Relaxed structures: amorphous Fe57B22Co21

A learned potential made each cell by melting and quenching, and DFT then relaxed it at 0 K.

A cell of the glass, with its volume free (B21Co21Fe56), relaxed in r2SCAN:
98
Lattice="10.0204 0 0 0 10.0204 0 0 0 10.0204" pbc="T T T"
Fe 0.827 2.387 0.012
Co 0.704 7.399 0.107
Fe 8.417 7.638 0.089
Co 1.206 9.857 0.225
B 6.851 9.578 0.396
Fe 9.269 5.044 0.548
Fe 8.792 0.42 0.606
Fe 2.857 4.014 0.592
Fe 3.175 1.163 1.026
B 4.635 7.24 0.952
Fe 6.241 1.499 1.323
Fe 8.393 2.76 1.411
Co 1.427 5.636 1.446
Fe 6.782 6.128 1.445
Fe 5.016 9.241 1.536
B 6.383 3.761 1.704
Fe 2.731 8.027 1.893
B 2.062 2.832 1.955
Fe 4.4 3.117 2.137
Fe 3.833 5.773 2.079
Co 7.527 8.593 2.052
Fe 0.387 1.501 2.173
Fe 0.04 8.924 2.19
Fe 9.202 6.646 2.285
B 1.776 9.972 2.348
Fe 0.387 3.95 2.699
Co 7.921 4.567 2.827
B 3.404 9.757 2.838
Co 5.545 7.392 2.935
Fe 8.151 0.613 3.221
Fe 4.841 1.021 3.274
B 6.195 9.557 3.254
Fe 2.525 1.582 3.422
Fe 2.709 4.243 3.535
Fe 5.538 4.9 3.472
Co 6.644 2.637 3.645
Fe 1.442 6.466 3.655
B 7.276 6.391 3.785
Fe 1.966 8.816 4.15
Fe 9.015 2.754 4.342
Co 3.723 6.539 4.342
Fe 9.356 8.129 4.336
Fe 0.442 0.587 4.376
Fe 9.223 5.518 4.37
Fe 4.535 8.875 4.525
Co 4.28 2.938 4.643
Co 7.091 8.409 4.573
B 0.943 4.61 4.696
B 5.949 6.59 4.978
Fe 6.326 0.759 5.209
Fe 1.584 2.699 5.244
Fe 7.079 4.581 5.356
Co 3.6 0.815 5.543
Fe 8.711 0.193 5.814
B 0.728 8.726 5.829
B 5.819 2.923 5.884
Fe 4.643 4.931 5.897
Fe 0.636 6.558 6.075
Fe 8.052 6.675 6.078
B 4.76 7.343 6.057
Fe 2.668 7.68 6.1
B 9.88 1.935 6.164
Co 2.266 4.838 6.233
Fe 9.7 4.206 6.414
Fe 1.506 0.478 6.605
Fe 7.785 2.49 6.572
Fe 6.374 8.64 6.789
Fe 3.56 2.742 6.961
B 7.271 0.597 7.219
Co 9.271 8.397 7.171
Fe 4.087 9.274 7.215
Co 5.411 1.389 7.306
B 7.901 4.743 7.267
Co 6.093 6.178 7.283
Co 1.132 2.724 7.641
B 2.014 6.324 7.799
Fe 6.09 3.78 7.897
Co 4.05 7.038 7.943
Fe 1.5 8.484 8.043
Fe 9.566 0.951 8.133
B 7.621 7.416 8.092
Co 3.579 4.693 8.229
Fe 9.525 6.152 8.188
Co 2.862 0.889 8.519
Co 7.711 9.378 8.654
Fe 8.798 3.5 8.777
B 2.656 2.918 8.941
Fe 1.217 4.717 8.931
Fe 7.203 1.696 9.075
Fe 7.371 5.575 9.134
B 9.72 9.075 9.144
Co 5.26 0.217 9.307
Fe 5.878 7.774 9.404
Fe 4.69 2.601 9.521
Fe 3.4 8.827 9.693
Fe 2.903 6.464 9.824
B 6.78 3.573 10.013
Fe 5.132 5.175 9.983

A cell of the glass, with its volume free (B23Co21Fe58), relaxed in r2SCAN:
102
Lattice="10.1416 0 0 0 10.1416 0 0 0 10.1416" pbc="T T T"
Fe 0.018 6.089 0.038
B 3.268 2.825 0.222
B 7.987 5.811 0.211
B 3.359 9.457 0.451
Co 0.802 8.158 0.656
Fe 2.526 5.894 0.77
Fe 5.672 6.552 0.784
Fe 1.126 1.953 0.939
Fe 6.821 4.11 0.851
Fe 8.16 2.151 1.149
B 0.695 4.481 1.299
Fe 6.975 9.087 1.273
Fe 9.398 0.043 1.424
Fe 3.635 1.2 1.427
B 2.691 7.94 1.478
Fe 8.746 7.357 1.561
Co 4.749 3.176 1.781
B 4.19 5.047 1.763
Co 5.91 0.89 1.855
B 7.302 5.879 1.933
Fe 1.83 9.901 1.857
Fe 2.427 3.7 2.002
Fe 4.498 8.974 2.109
Co 9.05 4.892 2.232
B 6.582 2.753 2.443
Fe 0.921 6.47 2.41
B 0.212 8.576 2.607
Fe 3.861 6.736 2.739
Fe 9.998 2.609 2.845
B 1.998 1.65 2.857
Co 5.854 4.933 2.985
Fe 6.316 7.485 2.985
B 0.799 4.481 3.126
Co 8.405 8.965 3.224
Fe 7.971 1.13 3.421
B 3.505 2.52 3.369
Co 2.107 8.288 3.591
Fe 0.484 0.327 3.824
Fe 3.578 0.502 3.782
Co 7.807 3.405 3.883
Co 5.474 2.215 4.047
Fe 3.75 4.582 4.073
Fe 7.721 5.776 4.15
Fe 6.073 9.785 4.056
Fe 1.661 2.97 4.447
Fe 9.767 7.349 4.389
Co 1.661 5.757 4.518
B 3.305 6.708 4.619
Co 9.754 4.632 4.83
Co 5.245 6.632 5.005
Co 7.51 7.877 5.145
Fe 3.845 8.663 5.104
Fe 5.863 4.272 5.292
Co 8.669 9.916 5.317
Fe 9.544 2.29 5.374
Fe 2.283 0.472 5.668
Fe 3.712 2.678 5.678
B 5.797 8.587 5.743
Fe 7.064 1.719 5.825
Fe 1.255 8.482 5.876
B 0.294 0.42 6.044
B 8.664 6.185 6.007
Fe 4.984 0.388 6.298
Co 7.861 4.201 6.408
Fe 0.501 6.17 6.524
Fe 1.982 4.283 6.574
Co 2.941 6.878 6.555
Fe 6.735 6.405 6.865
Fe 9.064 8.088 7.007
Co 4.559 5.122 7.101
B 3.221 1.295 7.241
Fe 1.254 2.027 7.214
Fe 5.578 2.946 7.342
Fe 6.979 9.318 7.317
Fe 8.812 0.842 7.403
Fe 4.948 7.875 7.43
Fe 9.77 3.69 7.577
Fe 3.129 9.289 7.652
Fe 0.786 9.864 7.925
B 6.311 1.057 7.986
B 4.555 1.099 8.249
Co 8.808 5.965 8.196
Fe 3.431 3.101 8.276
B 0.673 5.316 8.386
Co 1.147 7.478 8.418
Co 2.663 5.605 8.489
Fe 7.663 2.743 8.568
Fe 6.709 4.924 8.81
B 5.186 6.328 8.775
Fe 7.017 7.63 9.201
Co 9.833 1.592 9.316
Fe 9.144 8.874 9.33
Fe 2.613 1.014 9.352
Fe 1.475 3.723 9.491
B 2.04 9.089 9.467
Fe 7.518 0.437 9.615
Fe 3.724 7.634 9.615
Fe 5.213 9.759 9.651
Fe 5.536 2.156 9.834
Fe 4.414 4.622 9.84
B 0.76 0.015 10.073
Fe 9.203 3.947 10.056

A cell of the glass, with its volume free (B21Co21Fe56), relaxed in r2SCAN:
98
Lattice="10.022 0 0 0 10.022 0 0 0 10.022" pbc="T T T"
Fe 4.443 1.072 0.133
Fe 8.663 3.361 0.149
Co 5.345 5.92 0.21
Fe 4.896 8.318 0.217
Fe 2.138 3.267 0.375
Fe 8.373 0.185 0.631
Fe 6.759 1.968 0.592
Co 4.864 3.42 0.586
Co 9.35 7.163 0.621
B 6.837 4.303 0.825
Fe 0.92 8.982 0.829
Fe 0.489 1.442 0.871
B 3.482 4.994 0.938
Fe 2.768 7.228 1.027
Co 3.284 9.703 1.469
Fe 6.05 9.749 1.716
B 8.749 1.842 1.802
Fe 1.393 5.445 1.798
Fe 6.723 6.82 1.829
Fe 8.597 5.291 1.955
Fe 0.127 3.471 2.126
Co 8.285 8.489 2.252
Fe 4.95 1.797 2.474
Fe 2.135 1.421 2.585
Fe 3.254 3.636 2.555
Fe 5.649 4.642 2.551
Fe 4.736 7.989 2.574
Fe 7.514 3.184 2.728
Co 3.816 5.974 2.744
Co 0.138 7.203 2.975
Fe 0.209 9.721 2.99
Fe 7.548 0.75 3.174
Co 2.39 8.421 3.28
B 0.107 5.24 3.612
B 5.833 6.501 3.723
Co 9.602 1.79 3.786
Fe 4.199 9.906 3.942
B 4.951 3.341 4.008
Fe 6.623 8.588 4.014
Fe 1.373 3.358 4.109
Fe 1.952 6.196 4.129
Co 7.899 6.407 4.054
B 8.933 8.353 4.143
Co 3.493 2.111 4.49
B 7.844 2.348 4.675
Fe 8.821 4.169 4.783
Co 3.56 4.628 4.876
Fe 6.293 4.665 4.89
Fe 4.32 7.281 4.876
Fe 5.881 1.541 4.966
B 9.502 9.973 5.045
Fe 1.675 0.594 5.066
Fe 0.787 8.431 5.166
B 2.936 8.757 5.378
B 6.341 6.929 5.453
Co 9.708 6.427 5.558
Co 1.044 4.694 5.875
Fe 7.841 0.702 6
Fe 8.086 8.2 6.023
Fe 9.898 2.146 6.122
Co 5.826 9.215 6.177
Fe 2.307 2.806 6.323
Fe 3.847 0.687 6.401
Fe 7.351 3.097 6.54
Fe 4.837 3.253 6.454
Fe 2.405 6.661 6.461
Co 4.915 5.73 6.709
Co 7.528 5.714 6.652
B 4.058 8.119 6.746
B 3.2 4.625 6.833
B 0.559 7.72 7.023
B 1.763 1.047 7.173
Fe 9.976 9.801 7.244
Fe 2.259 9.014 7.35
B 0.477 5.998 7.482
Fe 9.147 4.287 7.617
Fe 5.942 1.408 7.843
Fe 6.124 7.321 7.896
Fe 8.846 7.176 8.086
Fe 7.563 9.555 8.117
Fe 1.71 4.485 8.153
Co 8.387 1.823 8.313
Fe 4.557 9.489 8.301
Fe 3.456 2.318 8.35
Co 0.673 2.374 8.466
Co 6.432 3.827 8.636
Fe 3.63 7.017 8.552
Co 4.012 4.638 8.775
Fe 1.279 7.319 8.94
B 9.841 0.439 9.208
Fe 2.036 0.564 9.24
B 9.316 8.795 9.272
Fe 7.663 5.66 9.474
B 2.845 8.733 9.538
B 6.252 0.048 9.658
Fe 0.139 5.179 9.724
B 2.321 5.548 9.794
Fe 7.254 8.135 9.941

A cell of the glass, with its volume free (B23Co21Fe58), relaxed in r2SCAN:
102
Lattice="10.13 0 0 0 10.13 0 0 0 10.13" pbc="T T T"
B 3.133 4.547 0.279
Fe 2.325 8.734 0.281
Fe 4.514 3.051 0.365
Co 6.961 9.735 0.517
B 6.134 1.612 0.702
Co 4.766 8.412 0.685
Fe 9.972 9.482 0.73
Fe 4.227 0.654 0.793
B 9.234 5.669 0.826
Fe 0.589 7.168 0.789
Co 3.272 6.533 0.9
B 5.78 4.525 1.036
Co 1.185 4.857 1.242
Fe 8.1 1.774 1.311
B 0.644 2.729 1.325
Fe 1.709 0.799 1.384
Fe 6.032 6.621 1.465
Fe 8.232 7.6 1.536
Fe 7.63 4.706 1.771
Fe 2.716 3.033 1.867
Fe 5.67 2.716 2.417
Fe 3.157 8.995 2.476
Fe 5.773 0.091 2.619
Fe 9.458 3.563 2.71
B 2.725 4.875 2.713
Fe 4.729 5.076 2.728
Fe 8.291 9.833 2.712
B 0.234 0.315 2.758
Fe 9.655 6.018 2.822
Co 2.111 6.723 2.887
Fe 0.434 8.405 2.979
Fe 3.654 1.168 3.11
B 6.824 8.231 3.141
B 9.289 1.614 3.171
Fe 4.715 7.492 3.376
Fe 1.207 2.013 3.604
Co 7.016 6.134 3.619
B 7.67 4.191 3.822
Fe 7.505 2.129 3.89
Co 1.196 4.435 3.936
Fe 3.511 3.27 4.108
Co 1.794 9.927 4.164
Fe 8.638 7.803 4.355
Fe 5.715 4.087 4.737
B 2.55 7.97 4.65
Co 4.198 9.602 4.699
Fe 9.472 0.284 4.778
Fe 3.229 5.581 4.841
B 5.315 6.077 4.83
Fe 0.767 6.62 4.807
Fe 6.9 10.03 4.763
Co 5.261 1.644 5.04
Co 9.073 5.15 4.993
B 2.865 1.276 5.057
Fe 6.396 7.845 5.248
Fe 9.769 2.912 5.287
B 7.679 3.613 5.539
Fe 4.249 7.583 5.94
Fe 0.521 8.661 5.866
Co 2.141 3.13 5.975
B 4.125 3.691 6.147
Fe 7.07 5.664 6.133
Co 1.125 1.036 6.235
Co 8.02 1.661 6.287
Co 8.129 8.847 6.461
Fe 2.689 9.414 6.612
Fe 0.755 4.867 6.682
Fe 2.124 6.874 6.725
B 6.191 1.148 6.914
B 2.857 4.84 6.878
Fe 4.761 5.545 6.934
Fe 9.295 6.852 6.904
Co 5.304 9.476 6.91
Fe 3.873 1.527 6.975
Fe 6.122 3.226 7.016
Fe 8.538 4.26 7.539
Co 0.199 2.564 7.729
Fe 6.457 7.374 7.842
Fe 9.731 10.093 7.788
B 6.456 5.081 8.082
Co 7.24 9.97 8.166
Fe 3.944 3.63 8.29
Fe 3.896 7.571 8.455
Fe 1.063 8.188 8.483
Fe 8.086 1.968 8.606
B 0.623 4.265 8.646
Fe 1.7 0.639 8.76
Fe 2.291 5.568 8.846
Co 3.743 9.822 8.806
Fe 5.531 1.367 8.855
Co 9.979 6.021 9.025
B 5.648 9.044 9.043
B 3.481 1.753 9.123
Fe 8.643 8.178 9.206
B 8.576 0.201 9.614
Fe 6.729 3.565 9.615
Fe 4.977 5.62 9.591
Fe 7.617 5.918 9.586
Fe 1.873 2.987 9.696
Co 10.035 1.53 9.942
B 6.585 7.758 9.938
Fe 9.342 3.769 10.116
